Relaxed crystal structures

ScRh6GeP3 (P-6), relaxed in r2SCAN:
{"group": "P-6", "cell": {"a": 7.041, "c": 3.684}, "sites": [["Sc", "1a", 0, 0, 0], ["Rh", "3j", 0.4962, 0.0774, 0], ["Rh", "3k", 0.1669, 0.7848, 0.5], ["Ge", "1c", "1/3", "2/3", 0], ["P", "3k", 0.3639, 0.1668, 0.5]]}

MgCo6P4 (P-6m2), relaxed in r2SCAN:
{"group": "P-6m2", "cell": {"a": 6.501, "c": 3.355}, "sites": [["Mg", "1a", 0, 0, 0], ["Co", "3j", 0.5353, 0.4647, 0], ["Co", "3k", 0.1995, 0.8005, 0.5], ["P", "1c", "1/3", "2/3", 0], ["P", "3k", 0.8148, 0.1852, 0.5]]}

ScCo6SiP3 (P-6m2), relaxed in r2SCAN:
{"group": "P-6m2", "cell": {"a": 6.51, "c": 3.431}, "sites": [["Sc", "1a", 0, 0, 0], ["Co", "3j", 0.5368, 0.4632, 0], ["Co", "3k", 0.1986, 0.8014, 0.5], ["Si", "1c", "1/3", "2/3", 0], ["P", "3k", 0.8128, 0.1872, 0.5]]}

CaRh6P4 (P-6m2), relaxed in r2SCAN:
{"group": "P-6m2", "cell": {"a": 6.984, "c": 3.669}, "sites": [["Ca", "1a", 0, 0, 0], ["Rh", "3j", 0.5337, 0.4663, 0], ["Rh", "3k", 0.1987, 0.8013, 0.5], ["P", "1c", "1/3", "2/3", 0], ["P", "3k", 0.8117, 0.1883, 0.5]]}

HfCo6BP3 (P-6m2), relaxed in r2SCAN:
{"group": "P-6m2", "cell": {"a": 6.342, "c": 3.385}, "sites": [["Hf", "1a", 0, 0, 0], ["Co", "3j", 0.531, 0.469, 0], ["Co", "3k", 0.2038, 0.7962, 0.5], ["B", "1c", "1/3", "2/3", 0], ["P", "3k", 0.8103, 0.1897, 0.5]]}

ZrFe2Co4P4 (Amm2), relaxed in r2SCAN:
{"group": "Amm2", "cell": {"a": 3.477, "b": 6.472, "c": 11.117}, "sites": [["Zr", "2a", 0, 0, 0], ["Co", "2a", 0, 0, 0.5333], ["Fe", "4d", 0, 0.8018, 0.7334], ["Co", "2b", 0.5, 0, 0.2007], ["Co", "4e", 0.5, 0.2994, 0.9014], ["P", "2a", 0, 0, 0.3322], ["P", "2b", 0.5, 0, 0.8106], ["P", "4e", 0.5, 0.2817, 0.0959]]}

ScFeCo5P4 (Amm2), relaxed in r2SCAN:
{"group": "Amm2", "cell": {"a": 3.441, "b": 6.432, "c": 11.211}, "sites": [["Sc", "2a", 0, 0, 0], ["Fe", "2a", 0, 0, 0.5352], ["Co", "4d", 0, 0.8015, 0.7338], ["Co", "2b", 0.5, 0, 0.1993], ["Co", "4e", 0.5, 0.3003, 0.899], ["P", "2a", 0, 0, 0.3347], ["P", "2b", 0.5, 0, 0.8132], ["P", "4e", 0.5, 0.2816, 0.0926]]}

LuFeCo5P4 (Amm2), relaxed in r2SCAN:
{"group": "Amm2", "cell": {"a": 3.481, "b": 6.451, "c": 11.249}, "sites": [["Lu", "2a", 0, 0, 0], ["Fe", "2a", 0, 0, 0.5347], ["Co", "4d", 0, 0.8014, 0.7337], ["Co", "2b", 0.5, 0, 0.2005], ["Co", "4e", 0.5, 0.3026, 0.8979], ["P", "2a", 0, 0, 0.3345], ["P", "2b", 0.5, 0, 0.8112], ["P", "4e", 0.5, 0.2854, 0.0931]]}

MgCo6P4 (I4/mmm), relaxed in r2SCAN:
{"group": "I4/mmm", "cell": {"a": 3.653, "c": 19.299}, "sites": [["Mg", "2a", 0, 0, 0], ["Co", "8g", 0, 0.5, 0.1163], ["Co", "4d", 0, 0.5, 0.25], ["P", "4e", 0, 0, 0.1855], ["P", "4e", 0, 0, 0.442]]}
